Relaxed structures from a DFT study of the reaction SiH2* → SiH* + H* (decomposition of an adsorbed fragment; the group's H moves to a surface Si atom that is bonded to its site) bridging neighbouring atoms of two dimers in one row (Si and Si) on otherwise clean Si(001)-2×1, with one P atom just under the site

They can include metastable forms and reference structures, such as a clean host or a free molecule. Learned potentials proposed many of the starting structures, and made any amorphous part.

A slab (H34PSi112, net moment 1 μB), relaxed in r2SCAN+rVV10 with the first 64 atoms held:
147
Lattice="15.3748 0 0 0 15.3748 0 0 0 25" pbc="T T F"
H 1.922 0.789 6
H 5.766 0.789 6
H 9.609 0.789 6
H 13.453 0.789 6
H 1.922 3.055 6
H 5.766 3.055 6
H 9.609 3.055 6
H 13.453 3.055 6
H 1.922 4.633 6
H 5.766 4.633 6
H 9.609 4.633 6
H 13.453 4.633 6
H 1.922 6.899 6
H 5.766 6.899 6
H 9.609 6.899 6
H 13.453 6.899 6
H 1.922 8.476 6
H 5.766 8.476 6
H 9.609 8.476 6
H 13.453 8.476 6
H 1.922 10.742 6
H 5.766 10.742 6
H 9.609 10.742 6
H 13.453 10.742 6
H 1.922 12.32 6
H 5.766 12.32 6
H 9.609 12.32 6
H 13.453 12.32 6
H 1.922 14.586 6
H 5.766 14.586 6
H 9.609 14.586 6
H 13.453 14.586 6
Si 1.922 1.922 6.968
Si 5.766 1.922 6.968
Si 9.609 1.922 6.968
Si 13.453 1.922 6.968
Si 1.922 5.766 6.968
Si 5.766 5.766 6.968
Si 9.609 5.766 6.968
Si 13.453 5.766 6.968
Si 1.922 9.609 6.968
Si 5.766 9.609 6.968
Si 9.609 9.609 6.968
Si 13.453 9.609 6.968
Si 1.922 13.453 6.968
Si 5.766 13.453 6.968
Si 9.609 13.453 6.968
Si 13.453 13.453 6.968
Si 0 1.922 8.327
Si 3.844 1.922 8.327
Si 7.687 1.922 8.327
Si 11.531 1.922 8.327
Si 0 5.766 8.327
Si 3.844 5.766 8.327
Si 7.687 5.766 8.327
Si 11.531 5.766 8.327
Si 0 9.609 8.327
Si 3.844 9.609 8.327
Si 7.687 9.609 8.327
Si 11.531 9.609 8.327
Si 0 13.453 8.327
Si 3.844 13.453 8.327
Si 7.687 13.453 8.327
Si 11.531 13.453 8.327
Si 15.303 0 9.682
Si 3.903 3.848 9.686
Si 7.673 3.845 9.686
Si 15.341 3.846 9.693
Si 11.561 3.855 9.712
Si 3.861 7.676 9.678
Si 7.641 7.687 9.667
Si 11.58 7.672 9.667
Si 15.328 7.683 9.677
Si 3.899 11.54 9.668
Si 7.676 11.538 9.679
Si 11.609 11.546 9.668
Si 15.358 11.532 9.687
Si 3.861 15.369 9.693
Si 7.627 15.368 9.693
Si 11.521 15.367 9.706
Si 1.946 3.843 10.94
Si 1.903 7.685 10.946
Si 9.61 7.686 10.897
Si 1.955 11.531 10.938
Si 9.659 11.58 10.911
Si 1.884 15.372 10.94
Si 9.597 3.87 11.01
Si 9.555 15.339 10.999
Si 13.414 0 11.145
Si 5.804 3.831 11.142
Si 5.752 7.681 11.11
Si 13.452 7.682 11.13
Si 13.482 11.526 11.143
Si 5.78 11.552 11.108
Si 13.459 3.855 11.163
Si 5.742 15.349 11.156
Si 9.755 9.63 12.115
Si 1.909 1.92 12.264
Si 9.568 1.916 12.292
Si 1.948 5.761 12.272
Si 9.638 5.836 12.316
Si 1.949 9.611 12.269
Si 1.915 13.451 12.268
Si 9.548 13.412 12.357
Si 5.741 1.906 12.545
Si 5.796 5.769 12.539
Si 5.75 9.617 12.459
Si 13.471 9.596 12.535
Si 13.453 13.449 12.55
Si 13.437 1.921 12.56
Si 13.434 5.783 12.57
Si 5.778 13.428 12.59
Si 7.882 9.621 13.422
Si 11.441 9.484 13.742
Si 0.099 1.817 13.808
Si 7.744 1.785 13.814
Si 3.72 2.022 13.799
Si 11.393 1.991 13.802
Si 3.772 5.652 13.822
Si 0.116 5.878 13.803
P 7.822 5.896 13.8
Si 0.124 9.497 13.788
Si 3.774 9.721 13.796
Si 3.73 13.335 13.802
Si 11.434 13.374 13.822
Si 0.104 13.556 13.808
Si 11.403 5.87 13.85
Si 7.773 13.404 13.932
Si 0.993 3.847 14.537
Si 8.653 3.841 14.463
Si 2.89 7.694 14.531
Si 0.997 11.525 14.533
Si 2.849 15.364 14.54
Si 10.483 15.353 14.574
Si 8.571 7.946 14.926
Si 10.764 11.405 14.901
Si 8.375 11.302 14.991
Si 10.842 3.911 15.071
Si 0.625 -0.001 15.262
Si 3.222 3.833 15.27
Si 0.667 7.692 15.252
Si 10.954 7.728 15.262
Si 3.223 11.524 15.264
Si 8.271 15.338 15.26
H 6.104 9.518 16.248
Si 7.585 9.537 16.447
H 7.862 9.529 17.912

A slab (H34PSi112, net moment 1 μB), relaxed in r2SCAN+rVV10 with the first 64 atoms held:
147
Lattice="15.3748 0 0 0 15.3748 0 0 0 25" pbc="T T F"
H 1.922 0.789 6
H 5.766 0.789 6
H 9.609 0.789 6
H 13.453 0.789 6
H 1.922 3.055 6
H 5.766 3.055 6
H 9.609 3.055 6
H 13.453 3.055 6
H 1.922 4.633 6
H 5.766 4.633 6
H 9.609 4.633 6
H 13.453 4.633 6
H 1.922 6.899 6
H 5.766 6.899 6
H 9.609 6.899 6
H 13.453 6.899 6
H 1.922 8.476 6
H 5.766 8.476 6
H 9.609 8.476 6
H 13.453 8.476 6
H 1.922 10.742 6
H 5.766 10.742 6
H 9.609 10.742 6
H 13.453 10.742 6
H 1.922 12.32 6
H 5.766 12.32 6
H 9.609 12.32 6
H 13.453 12.32 6
H 1.922 14.586 6
H 5.766 14.586 6
H 9.609 14.586 6
H 13.453 14.586 6
Si 1.922 1.922 6.968
Si 5.766 1.922 6.968
Si 9.609 1.922 6.968
Si 13.453 1.922 6.968
Si 1.922 5.766 6.968
Si 5.766 5.766 6.968
Si 9.609 5.766 6.968
Si 13.453 5.766 6.968
Si 1.922 9.609 6.968
Si 5.766 9.609 6.968
Si 9.609 9.609 6.968
Si 13.453 9.609 6.968
Si 1.922 13.453 6.968
Si 5.766 13.453 6.968
Si 9.609 13.453 6.968
Si 13.453 13.453 6.968
Si 0 1.922 8.327
Si 3.844 1.922 8.327
Si 7.687 1.922 8.327
Si 11.531 1.922 8.327
Si 0 5.766 8.327
Si 3.844 5.766 8.327
Si 7.687 5.766 8.327
Si 11.531 5.766 8.327
Si 0 9.609 8.327
Si 3.844 9.609 8.327
Si 7.687 9.609 8.327
Si 11.531 9.609 8.327
Si 0 13.453 8.327
Si 3.844 13.453 8.327
Si 7.687 13.453 8.327
Si 11.531 13.453 8.327
Si 15.341 -0.001 9.691
Si 7.627 3.847 9.684
Si 15.309 3.846 9.684
Si 3.865 3.851 9.697
Si 11.528 3.856 9.704
Si 3.898 7.676 9.668
Si 7.676 7.681 9.672
Si 11.609 7.669 9.673
Si 15.365 7.684 9.683
Si 3.855 11.539 9.675
Si 7.64 11.534 9.677
Si 11.579 11.547 9.662
Si 15.316 11.533 9.681
Si 3.903 15.372 9.687
Si 7.669 15.371 9.695
Si 11.561 15.365 9.709
Si 1.942 0.001 10.938
Si 1.891 3.848 10.946
Si 1.959 7.69 10.941
Si 9.647 7.652 10.915
Si 1.894 11.532 10.941
Si 9.621 11.567 10.898
Si 9.551 3.863 10.986
Si 9.605 15.343 11.006
Si 13.419 3.849 11.145
Si 5.787 7.681 11.103
Si 13.492 7.687 11.135
Si 13.436 11.532 11.141
Si 5.735 11.552 11.11
Si 5.793 15.369 11.149
Si 5.758 3.844 11.159
Si 13.459 15.369 11.158
Si 9.75 9.618 12.101
Si 1.914 1.922 12.267
Si 9.58 1.921 12.283
Si 1.947 5.773 12.272
Si 9.583 5.788 12.341
Si 1.942 9.611 12.27
Si 9.582 13.4 12.35
Si 1.91 13.455 12.267
Si 13.448 5.772 12.548
Si 5.74 9.612 12.454
Si 13.465 9.605 12.537
Si 5.757 1.917 12.556
Si 13.441 1.929 12.555
Si 5.802 5.79 12.563
Si 5.758 13.443 12.567
Si 13.431 13.442 12.571
Si 7.876 9.602 13.405
Si 11.425 9.5 13.738
Si 3.728 1.811 13.802
Si 11.402 1.851 13.8
Si 0.099 2.025 13.804
Si 7.771 2.074 13.81
Si 0.115 5.666 13.803
P 7.812 5.845 13.834
Si 3.767 5.882 13.831
Si 11.432 5.917 13.848
Si 3.767 9.504 13.799
Si 0.117 9.713 13.791
Si 0.097 13.336 13.807
Si 11.399 13.471 13.841
Si 3.724 13.565 13.798
Si 7.747 13.327 13.898
Si 2.865 3.847 14.539
Si 10.539 3.903 14.519
Si 1.005 7.691 14.538
Si 2.862 11.528 14.53
Si 0.978 15.367 14.539
Si 8.642 0.03 14.584
Si 8.508 7.893 14.882
Si 10.796 11.445 14.868
Si 8.417 11.265 14.989
Si 0.641 3.846 15.25
Si 8.277 3.967 15.215
Si 10.862 15.371 15.169
Si 3.203 0 15.263
Si 3.234 7.703 15.274
Si 10.902 7.747 15.274
Si 0.639 11.519 15.261
H 6.088 9.545 16.224
Si 7.569 9.505 16.422
H 7.844 9.481 17.887

A slab (H36PSi112, net moment 1 μB), relaxed in r2SCAN+rVV10 with the first 64 atoms held:
149
Lattice="15.3748 0 0 0 15.3748 0 0 0 25" pbc="T T F"
H 1.922 0.789 6
H 5.766 0.789 6
H 9.609 0.789 6
H 13.453 0.789 6
H 1.922 3.055 6
H 5.766 3.055 6
H 9.609 3.055 6
H 13.453 3.055 6
H 1.922 4.633 6
H 5.766 4.633 6
H 9.609 4.633 6
H 13.453 4.633 6
H 1.922 6.899 6
H 5.766 6.899 6
H 9.609 6.899 6
H 13.453 6.899 6
H 1.922 8.476 6
H 5.766 8.476 6
H 9.609 8.476 6
H 13.453 8.476 6
H 1.922 10.742 6
H 5.766 10.742 6
H 9.609 10.742 6
H 13.453 10.742 6
H 1.922 12.32 6
H 5.766 12.32 6
H 9.609 12.32 6
H 13.453 12.32 6
H 1.922 14.586 6
H 5.766 14.586 6
H 9.609 14.586 6
H 13.453 14.586 6
Si 1.922 1.922 6.968
Si 5.766 1.922 6.968
Si 9.609 1.922 6.968
Si 13.453 1.922 6.968
Si 1.922 5.766 6.968
Si 5.766 5.766 6.968
Si 9.609 5.766 6.968
Si 13.453 5.766 6.968
Si 1.922 9.609 6.968
Si 5.766 9.609 6.968
Si 9.609 9.609 6.968
Si 13.453 9.609 6.968
Si 1.922 13.453 6.968
Si 5.766 13.453 6.968
Si 9.609 13.453 6.968
Si 13.453 13.453 6.968
Si 0 1.922 8.327
Si 3.844 1.922 8.327
Si 7.687 1.922 8.327
Si 11.531 1.922 8.327
Si 0 5.766 8.327
Si 3.844 5.766 8.327
Si 7.687 5.766 8.327
Si 11.531 5.766 8.327
Si 0 9.609 8.327
Si 3.844 9.609 8.327
Si 7.687 9.609 8.327
Si 11.531 9.609 8.327
Si 0 13.453 8.327
Si 3.844 13.453 8.327
Si 7.687 13.453 8.327
Si 11.531 13.453 8.327
Si 15.335 -0.001 9.696
Si 7.641 3.846 9.691
Si 15.313 3.844 9.684
Si 3.871 3.851 9.698
Si 11.533 3.853 9.704
Si 3.893 7.678 9.666
Si 7.665 7.686 9.662
Si 11.601 7.67 9.672
Si 15.36 7.683 9.684
Si 3.855 11.539 9.674
Si 7.636 11.533 9.672
Si 11.58 11.545 9.659
Si 15.321 11.534 9.676
Si 3.905 15.372 9.689
Si 7.674 15.371 9.7
Si 11.553 15.367 9.716
Si 1.941 0.002 10.937
Si 1.895 3.845 10.946
Si 1.955 7.686 10.941
Si 9.631 7.657 10.903
Si 1.895 11.535 10.941
Si 9.617 11.575 10.886
Si 9.568 3.845 10.998
Si 9.601 15.356 11.028
Si 13.427 3.834 11.143
Si 5.782 7.682 11.098
Si 13.482 7.675 11.136
Si 13.444 11.539 11.131
Si 5.734 11.558 11.107
Si 5.766 3.836 11.16
Si 5.796 15.373 11.153
Si 13.452 15.371 11.168
Si 9.73 9.623 12.085
Si 1.917 1.92 12.27
Si 9.598 1.923 12.333
Si 1.948 5.769 12.274
Si 9.582 5.795 12.306
Si 1.944 9.61 12.263
Si 9.577 13.401 12.341
Si 1.909 13.457 12.268
Si 5.733 9.618 12.447
Si 5.804 5.79 12.549
Si 13.449 5.756 12.547
Si 13.49 9.607 12.518
Si 5.777 1.914 12.569
Si 13.428 1.928 12.576
Si 5.761 13.443 12.569
Si 13.424 13.437 12.573
Si 7.868 9.618 13.407
Si 11.437 9.605 13.695
Si 3.737 1.809 13.798
Si 11.397 1.906 13.838
Si 0.099 2.025 13.803
Si 7.782 2.081 13.844
Si 0.115 5.652 13.807
P 7.813 5.794 13.808
Si 11.401 5.751 13.796
Si 3.773 5.877 13.824
Si 3.764 9.506 13.795
Si 0.127 9.708 13.791
Si 0.094 13.338 13.805
Si 11.383 13.444 13.834
Si 3.725 13.568 13.799
Si 7.75 13.33 13.901
Si 2.874 3.842 14.541
Si 1.011 7.679 14.53
Si 2.864 11.532 14.529
Si 0.982 15.369 14.537
Si 8.639 0.029 14.589
Si 10.637 3.855 14.92
Si 10.78 7.716 14.929
Si 8.387 7.86 14.851
Si 8.412 11.262 15.001
Si 10.81 11.458 14.983
Si 10.862 15.361 15.11
Si 3.208 0.002 15.266
Si 0.649 3.838 15.258
Si 8.241 3.968 15.291
Si 3.24 7.699 15.268
Si 0.641 11.52 15.253
H 11.242 7.775 16.346
H 6.082 9.528 16.284
Si 7.568 9.496 16.43
H 11.346 11.373 16.373
H 7.896 9.423 17.882

A slab (H34PSi112, net moment 1 μB), relaxed in r2SCAN+rVV10 with the first 64 atoms held:
147
Lattice="15.3748 0 0 0 15.3748 0 0 0 25" pbc="T T F"
H 1.922 0.789 6
H 5.766 0.789 6
H 9.609 0.789 6
H 13.453 0.789 6
H 1.922 3.055 6
H 5.766 3.055 6
H 9.609 3.055 6
H 13.453 3.055 6
H 1.922 4.633 6
H 5.766 4.633 6
H 9.609 4.633 6
H 13.453 4.633 6
H 1.922 6.899 6
H 5.766 6.899 6
H 9.609 6.899 6
H 13.453 6.899 6
H 1.922 8.476 6
H 5.766 8.476 6
H 9.609 8.476 6
H 13.453 8.476 6
H 1.922 10.742 6
H 5.766 10.742 6
H 9.609 10.742 6
H 13.453 10.742 6
H 1.922 12.32 6
H 5.766 12.32 6
H 9.609 12.32 6
H 13.453 12.32 6
H 1.922 14.586 6
H 5.766 14.586 6
H 9.609 14.586 6
H 13.453 14.586 6
Si 1.922 1.922 6.968
Si 5.766 1.922 6.968
Si 9.609 1.922 6.968
Si 13.453 1.922 6.968
Si 1.922 5.766 6.968
Si 5.766 5.766 6.968
Si 9.609 5.766 6.968
Si 13.453 5.766 6.968
Si 1.922 9.609 6.968
Si 5.766 9.609 6.968
Si 9.609 9.609 6.968
Si 13.453 9.609 6.968
Si 1.922 13.453 6.968
Si 5.766 13.453 6.968
Si 9.609 13.453 6.968
Si 13.453 13.453 6.968
Si 0 1.922 8.327
Si 3.844 1.922 8.327
Si 7.687 1.922 8.327
Si 11.531 1.922 8.327
Si 0 5.766 8.327
Si 3.844 5.766 8.327
Si 7.687 5.766 8.327
Si 11.531 5.766 8.327
Si 0 9.609 8.327
Si 3.844 9.609 8.327
Si 7.687 9.609 8.327
Si 11.531 9.609 8.327
Si 0 13.453 8.327
Si 3.844 13.453 8.327
Si 7.687 13.453 8.327
Si 11.531 13.453 8.327
Si 15.337 -0.001 9.694
Si 7.64 3.848 9.69
Si 15.314 3.844 9.682
Si 3.87 3.85 9.697
Si 11.532 3.854 9.704
Si 3.892 7.677 9.665
Si 7.668 7.685 9.666
Si 11.599 7.669 9.674
Si 15.359 7.683 9.684
Si 3.855 11.54 9.672
Si 7.638 11.534 9.674
Si 11.58 11.546 9.66
Si 15.322 11.534 9.676
Si 3.905 15.372 9.688
Si 7.672 15.37 9.699
Si 11.551 15.366 9.717
Si 1.942 0.003 10.937
Si 1.895 3.845 10.945
Si 1.954 7.686 10.94
Si 9.633 7.653 10.911
Si 1.896 11.534 10.941
Si 9.62 11.578 10.893
Si 9.568 3.853 10.999
Si 9.598 15.355 11.027
Si 13.428 3.835 11.14
Si 5.78 7.679 11.096
Si 13.482 7.675 11.136
Si 13.445 11.539 11.129
Si 5.732 11.558 11.106
Si 5.763 3.837 11.157
Si 5.794 15.372 11.151
Si 13.453 15.373 11.164
Si 9.724 9.623 12.088
Si 1.918 1.921 12.27
Si 9.587 1.925 12.321
Si 1.95 5.769 12.272
Si 9.58 5.797 12.327
Si 1.943 9.61 12.263
Si 1.911 13.457 12.266
Si 5.725 9.615 12.441
Si 9.572 13.4 12.353
Si 5.801 5.787 12.55
Si 13.458 5.754 12.545
Si 13.496 9.608 12.515
Si 5.774 1.915 12.565
Si 13.433 1.929 12.571
Si 5.759 13.443 12.568
Si 13.435 13.439 12.569
Si 7.854 9.617 13.401
Si 11.45 9.608 13.693
Si 3.738 1.81 13.799
Si 11.395 1.908 13.818
Si 0.101 2.027 13.803
Si 7.778 2.086 13.835
Si 0.121 5.652 13.808
Si 11.422 5.74 13.811
P 7.803 5.792 13.815
Si 3.772 5.876 13.825
Si 3.763 9.505 13.795
Si 0.129 9.711 13.793
Si 0.1 13.339 13.806
Si 11.4 13.452 13.833
Si 3.726 13.569 13.798
Si 7.743 13.326 13.905
Si 2.874 3.841 14.542
Si 1.009 7.681 14.533
Si 2.866 11.532 14.529
Si 0.986 15.371 14.537
Si 8.61 0.03 14.598
Si 8.39 7.858 14.845
Si 10.622 3.847 14.896
Si 10.771 7.711 14.878
Si 10.794 11.466 14.934
Si 8.409 11.258 14.995
Si 10.842 15.371 15.077
Si 3.212 0.002 15.267
Si 0.648 3.839 15.261
Si 8.228 3.964 15.293
Si 3.238 7.699 15.267
Si 0.644 11.522 15.256
H 6.096 9.521 16.289
Si 7.582 9.493 16.431
H 7.918 9.422 17.881

A slab (H36PSi112, net moment 1 μB), relaxed in r2SCAN+rVV10 with the first 64 atoms held:
149
Lattice="15.3748 0 0 0 15.3748 0 0 0 25" pbc="T T F"
H 1.922 0.789 6
H 5.766 0.789 6
H 9.609 0.789 6
H 13.453 0.789 6
H 1.922 3.055 6
H 5.766 3.055 6
H 9.609 3.055 6
H 13.453 3.055 6
H 1.922 4.633 6
H 5.766 4.633 6
H 9.609 4.633 6
H 13.453 4.633 6
H 1.922 6.899 6
H 5.766 6.899 6
H 9.609 6.899 6
H 13.453 6.899 6
H 1.922 8.476 6
H 5.766 8.476 6
H 9.609 8.476 6
H 13.453 8.476 6
H 1.922 10.742 6
H 5.766 10.742 6
H 9.609 10.742 6
H 13.453 10.742 6
H 1.922 12.32 6
H 5.766 12.32 6
H 9.609 12.32 6
H 13.453 12.32 6
H 1.922 14.586 6
H 5.766 14.586 6
H 9.609 14.586 6
H 13.453 14.586 6
Si 1.922 1.922 6.968
Si 5.766 1.922 6.968
Si 9.609 1.922 6.968
Si 13.453 1.922 6.968
Si 1.922 5.766 6.968
Si 5.766 5.766 6.968
Si 9.609 5.766 6.968
Si 13.453 5.766 6.968
Si 1.922 9.609 6.968
Si 5.766 9.609 6.968
Si 9.609 9.609 6.968
Si 13.453 9.609 6.968
Si 1.922 13.453 6.968
Si 5.766 13.453 6.968
Si 9.609 13.453 6.968
Si 13.453 13.453 6.968
Si 0 1.922 8.327
Si 3.844 1.922 8.327
Si 7.687 1.922 8.327
Si 11.531 1.922 8.327
Si 0 5.766 8.327
Si 3.844 5.766 8.327
Si 7.687 5.766 8.327
Si 11.531 5.766 8.327
Si 0 9.609 8.327
Si 3.844 9.609 8.327
Si 7.687 9.609 8.327
Si 11.531 9.609 8.327
Si 0 13.453 8.327
Si 3.844 13.453 8.327
Si 7.687 13.453 8.327
Si 11.531 13.453 8.327
Si 15.335 -0.001 9.696
Si 7.641 3.846 9.691
Si 15.313 3.844 9.683
Si 3.871 3.85 9.698
Si 11.534 3.853 9.704
Si 3.893 7.678 9.666
Si 7.665 7.686 9.662
Si 11.601 7.67 9.672
Si 15.36 7.683 9.684
Si 3.854 11.539 9.674
Si 7.636 11.533 9.672
Si 11.58 11.545 9.659
Si 15.321 11.534 9.676
Si 3.905 15.371 9.689
Si 7.673 15.371 9.7
Si 11.553 15.367 9.717
Si 1.941 0.002 10.937
Si 1.895 3.845 10.945
Si 1.955 7.686 10.941
Si 9.631 7.657 10.902
Si 1.895 11.535 10.941
Si 9.617 11.576 10.886
Si 9.569 3.846 10.998
Si 9.6 15.356 11.028
Si 13.427 3.834 11.143
Si 5.782 7.682 11.098
Si 13.483 7.675 11.136
Si 13.444 11.539 11.131
Si 5.734 11.558 11.108
Si 5.766 3.836 11.16
Si 5.795 15.373 11.153
Si 13.452 15.372 11.168
Si 9.73 9.624 12.085
Si 1.917 1.921 12.27
Si 9.598 1.923 12.333
Si 1.949 5.768 12.274
Si 9.583 5.795 12.306
Si 1.944 9.61 12.263
Si 9.576 13.401 12.341
Si 1.909 13.457 12.268
Si 5.733 9.618 12.447
Si 5.804 5.79 12.55
Si 13.449 5.756 12.546
Si 13.49 9.607 12.517
Si 5.777 1.914 12.57
Si 13.428 1.928 12.576
Si 5.761 13.444 12.57
Si 13.424 13.437 12.573
Si 7.869 9.618 13.407
Si 11.437 9.605 13.694
Si 3.737 1.809 13.797
Si 11.397 1.904 13.838
Si 0.099 2.026 13.803
Si 7.782 2.08 13.845
Si 0.116 5.651 13.807
P 7.814 5.794 13.809
Si 11.402 5.751 13.796
Si 3.773 5.876 13.824
Si 3.764 9.506 13.796
Si 0.127 9.709 13.791
Si 0.093 13.338 13.806
Si 11.383 13.445 13.834
Si 3.725 13.568 13.799
Si 7.75 13.33 13.902
Si 2.873 3.841 14.541
Si 1.009 7.679 14.529
Si 2.864 11.532 14.529
Si 0.981 15.369 14.537
Si 8.642 0.029 14.589
Si 10.637 3.854 14.916
Si 10.782 7.716 14.928
Si 8.389 7.86 14.851
Si 8.412 11.262 15.001
Si 10.81 11.458 14.982
Si 10.865 15.361 15.115
Si 3.207 0.002 15.265
Si 0.648 3.838 15.261
Si 8.242 3.967 15.292
Si 3.237 7.699 15.266
Si 0.641 11.52 15.254
H 11.243 7.776 16.346
H 6.084 9.527 16.286
Si 7.569 9.496 16.43
H 11.347 11.373 16.372
H 7.9 9.424 17.881

A slab (H34PSi112, net moment 1 μB), relaxed in r2SCAN+rVV10 with the first 64 atoms held:
147
Lattice="15.3748 0 0 0 15.3748 0 0 0 25" pbc="T T F"
H 1.922 0.789 6
H 5.766 0.789 6
H 9.609 0.789 6
H 13.453 0.789 6
H 1.922 3.055 6
H 5.766 3.055 6
H 9.609 3.055 6
H 13.453 3.055 6
H 1.922 4.633 6
H 5.766 4.633 6
H 9.609 4.633 6
H 13.453 4.633 6
H 1.922 6.899 6
H 5.766 6.899 6
H 9.609 6.899 6
H 13.453 6.899 6
H 1.922 8.476 6
H 5.766 8.476 6
H 9.609 8.476 6
H 13.453 8.476 6
H 1.922 10.742 6
H 5.766 10.742 6
H 9.609 10.742 6
H 13.453 10.742 6
H 1.922 12.32 6
H 5.766 12.32 6
H 9.609 12.32 6
H 13.453 12.32 6
H 1.922 14.586 6
H 5.766 14.586 6
H 9.609 14.586 6
H 13.453 14.586 6
Si 1.922 1.922 6.968
Si 5.766 1.922 6.968
Si 9.609 1.922 6.968
Si 13.453 1.922 6.968
Si 1.922 5.766 6.968
Si 5.766 5.766 6.968
Si 9.609 5.766 6.968
Si 13.453 5.766 6.968
Si 1.922 9.609 6.968
Si 5.766 9.609 6.968
Si 9.609 9.609 6.968
Si 13.453 9.609 6.968
Si 1.922 13.453 6.968
Si 5.766 13.453 6.968
Si 9.609 13.453 6.968
Si 13.453 13.453 6.968
Si 0 1.922 8.327
Si 3.844 1.922 8.327
Si 7.687 1.922 8.327
Si 11.531 1.922 8.327
Si 0 5.766 8.327
Si 3.844 5.766 8.327
Si 7.687 5.766 8.327
Si 11.531 5.766 8.327
Si 0 9.609 8.327
Si 3.844 9.609 8.327
Si 7.687 9.609 8.327
Si 11.531 9.609 8.327
Si 0 13.453 8.327
Si 3.844 13.453 8.327
Si 7.687 13.453 8.327
Si 11.531 13.453 8.327
Si 15.337 -0.001 9.694
Si 3.87 3.85 9.696
Si 7.642 3.848 9.692
Si 15.314 3.844 9.683
Si 11.533 3.854 9.705
Si 3.894 7.678 9.666
Si 7.671 7.684 9.668
Si 11.601 7.669 9.674
Si 15.36 7.683 9.685
Si 3.853 11.539 9.673
Si 7.632 11.534 9.669
Si 11.579 11.546 9.659
Si 15.32 11.534 9.677
Si 3.904 15.372 9.688
Si 7.671 15.371 9.698
Si 11.554 15.366 9.714
Si 1.941 0.002 10.937
Si 1.896 3.845 10.945
Si 1.956 7.687 10.942
Si 9.637 7.655 10.915
Si 1.893 11.534 10.941
Si 9.613 11.583 10.88
Si 9.569 3.855 11.002
Si 9.6 15.355 11.02
Si 13.428 3.832 11.142
Si 5.784 7.68 11.099
Si 13.483 7.675 11.139
Si 13.441 11.539 11.133
Si 5.731 11.558 11.107
Si 5.763 3.835 11.157
Si 5.794 15.372 11.15
Si 13.454 15.371 11.164
Si 9.725 9.633 12.079
Si 1.919 1.921 12.27
Si 9.596 1.923 12.319
Si 1.953 5.769 12.273
Si 9.588 5.799 12.337
Si 1.943 9.61 12.266
Si 9.576 13.404 12.34
Si 1.909 13.457 12.267
Si 5.73 9.617 12.447
Si 5.8 5.785 12.549
Si 13.464 5.752 12.547
Si 13.489 9.606 12.521
Si 5.775 1.913 12.566
Si 13.43 1.925 12.573
Si 5.759 13.444 12.567
Si 13.426 13.44 12.571
Si 7.864 9.623 13.405
Si 11.431 9.612 13.691
Si 3.738 1.81 13.799
Si 11.394 1.883 13.824
Si 0.101 2.026 13.803
Si 7.782 2.078 13.835
Si 0.125 5.652 13.809
Si 11.434 5.734 13.823
P 7.802 5.787 13.814
Si 3.773 5.876 13.827
Si 3.764 9.507 13.799
Si 0.127 9.71 13.796
Si 0.095 13.339 13.805
Si 11.385 13.454 13.83
Si 3.725 13.568 13.798
Si 7.747 13.334 13.901
Si 2.874 3.841 14.543
Si 1.011 7.682 14.537
Si 2.865 11.532 14.531
Si 0.983 15.369 14.536
Si 8.647 0.03 14.586
Si 8.401 7.855 14.824
Si 10.624 3.834 14.885
Si 10.775 7.711 14.882
Si 8.41 11.26 14.993
Si 10.814 11.47 14.98
Si 10.868 15.359 15.131
Si 3.209 0.001 15.266
Si 0.649 3.837 15.261
Si 8.235 3.957 15.29
Si 3.242 7.7 15.27
Si 0.642 11.523 15.256
Si 7.699 9.483 16.427
H 11.343 11.385 16.372
H 8.032 9.41 17.886
